Relaxed structures from a DFT study of one impact of a neutral 25 eV Cl atom on bare Si(100), with buckled dimers (p(2×2)); incident along the normal, aimed at a point 0.1 Å from the highest Si atom, on a line that passes 0.10 Å from Si at the top and 1.82 Å from Si 1.4 Å below the top

They can include metastable forms, forms that only their symmetry keeps from distorting, and reference structures, such as a clean host or a free molecule. Many lattices were held, and may come from another functional. Learned potentials proposed many of the starting structures, and made any amorphous part.

A slab after an impact (1 Cl, 32 H and 144 Si atoms, net moment 1 μB), relaxed in r2SCAN with the first 64 atoms held:
177
Lattice="10.8715 10.8715 0 -10.8715 10.8715 0 0 0 25.9" pbc="T T F"
H -1.903 3.509 2
H 3.515 3.532 2.007
H -0.791 4.62 2
H 4.622 4.638 2.007
H -4.622 6.233 2.007
H 0.791 6.251 2
H -3.515 7.339 2.007
H 1.903 7.362 2
H -7.338 8.945 2
H 3.533 8.945 2
H -1.92 8.968 2.007
H 8.951 8.968 2.007
H -6.227 10.056 2
H -0.814 10.074 2.007
H 4.644 10.056 2
H 10.057 10.074 2.007
H -10.057 11.669 2.007
H -4.644 11.687 2
H 0.814 11.669 2.007
H 6.227 11.687 2
H -8.951 12.775 2.007
H -3.533 12.798 2
H 1.92 12.775 2.007
H 7.338 12.798 2
H -1.903 14.381 2
H 3.515 14.404 2.007
H -0.791 15.492 2
H 4.621 15.51 2.007
H -4.622 17.105 2.007
H 0.791 17.123 2
H -3.515 18.211 2.007
H 1.903 18.234 2
Si 0 0 2.928
Si -2.718 2.718 2.928
Si 2.718 2.718 2.928
Si -5.436 5.436 2.928
Si 0 5.436 2.928
Si 5.436 5.436 2.928
Si -8.154 8.154 2.928
Si -2.718 8.154 2.928
Si 2.718 8.154 2.928
Si 8.154 8.154 2.928
Si -5.436 10.872 2.928
Si 0 10.872 2.928
Si 5.436 10.872 2.928
Si -2.718 13.589 2.928
Si 2.718 13.589 2.928
Si 0 16.307 2.928
Si -1.359 1.359 4.287
Si -4.077 4.077 4.287
Si 1.359 4.077 4.287
Si -6.795 6.795 4.287
Si -1.359 6.795 4.287
Si 4.077 6.795 4.287
Si -9.513 9.513 4.287
Si -4.077 9.513 4.287
Si 1.359 9.513 4.287
Si 6.795 9.513 4.287
Si -6.795 12.231 4.287
Si -1.359 12.231 4.287
Si 4.077 12.231 4.287
Si -4.077 14.948 4.287
Si 1.359 14.948 4.287
Si -1.359 17.666 4.287
Si -2.73 5.44 5.636
Si 5.46 8.111 5.629
Si -0.003 8.162 5.637
Si 2.715 10.826 5.574
Si 8.198 10.844 5.632
Si -8.183 10.898 5.638
Si -5.459 13.616 5.642
Si 5.484 13.588 5.573
Si -0.029 2.743 5.67
Si 2.695 5.461 5.671
Si -5.446 8.165 5.66
Si -2.722 10.877 5.664
Si 0.058 13.528 5.718
Si 2.782 16.246 5.717
Si -2.737 16.265 5.689
Si 0.045 19.043 5.691
Si -0.087 16.395 5.956
Si 4.043 9.465 6.903
Si 6.841 12.26 6.905
Si 1.34 1.372 7.01
Si -1.41 4.112 7.042
Si 4.066 4.099 7.019
Si -4.075 6.79 6.998
Si 1.321 6.838 7.042
Si -1.345 9.509 7.008
Si -6.816 9.567 6.991
Si -4.126 12.249 6.992
Si -4.064 17.664 7.042
Si -1.353 20.372 7.043
Si 1.497 12.138 7.062
Si -1.387 14.847 7.147
Si 4.176 14.813 7.059
Si 1.462 17.691 7.147
Si 5.218 11.084 8.058
Si 3.475 12.837 8.196
Si -0.011 0.017 8.386
Si 2.697 2.733 8.358
Si -5.405 5.408 8.368
Si -0.077 5.503 8.396
Si 5.424 5.455 8.394
Si -2.707 8.143 8.363
Si 2.685 8.225 8.388
Si 8.064 8.244 8.392
Si 0.034 10.85 8.377
Si -5.504 10.941 8.377
Si 8.079 13.614 8.395
Si -8.125 8.294 8.455
Si -2.855 13.561 8.458
Si 0.046 16.26 8.55
Si 6.551 9.736 9.529
Si 1.297 4.098 9.639
Si -6.757 6.829 9.627
Si -4.097 9.537 9.606
Si -1.39 12.198 9.639
Si 4.054 6.859 9.691
Si 9.433 12.222 9.687
Si -9.542 9.582 9.833
Si -6.854 12.29 9.811
Si -4.14 14.984 9.84
Si -1.425 17.739 9.798
Si -1.411 6.84 9.865
Si 1.34 9.554 9.86
Si 6.758 14.975 9.855
Si 3.34 12.979 10.475
Si -5.43 8.199 10.941
Si -2.765 10.871 10.947
Si 7.96 10.896 10.945
Si 1.695 14.621 10.88
Si -0.065 2.741 10.979
Si 2.668 5.459 10.951
Si 5.376 8.334 10.953
Si -8.195 10.946 11.229
Si -0.251 13.453 11.222
Si -5.509 13.635 11.23
Si -2.823 16.401 11.206
Si 2.861 16.573 11.217
Si -0.086 19.134 11.206
Si -2.766 5.464 11.275
Si -0.037 8.206 11.262
Si 2.457 10.989 11.412
Si 5.325 13.876 11.41
Si 6.892 12.402 12.344
Si 6.63 7.014 12.448
Si 3.995 9.529 12.44
Si -6.682 9.551 12.405
Si 9.286 9.65 12.442
Si -4.126 12.116 12.413
Si 1.161 1.399 12.504
Si -1.24 4.111 12.505
Si 4.003 4.259 12.486
Si 1.332 6.678 12.466
Si -4.282 6.843 12.524
Si -1.409 9.718 12.526
Si -1.468 15.025 12.588
Si 1.281 17.776 12.588
Si 0.973 12.197 12.823
Si 4.117 15.352 12.826
Si -3.477 8.911 13.139
Si 1.961 3.444 13.218
Si 3.363 7.451 13.222
Si 2.041 14.275 13.231
Si -2.008 2.076 13.277
Si -7.493 7.562 13.287
Si -2.135 12.928 13.286
Si -2.259 18.557 13.472
Si 0.412 15.895 13.662
Si 0.425 5.034 13.921
Si 5.001 5.952 13.852
Si -5.044 10.47 13.876
Cl 5.181 10.571 13.857
Si 10.355 11.258 13.878
Si -5.84 6.151 14.225
Si -0.71 11.285 14.211
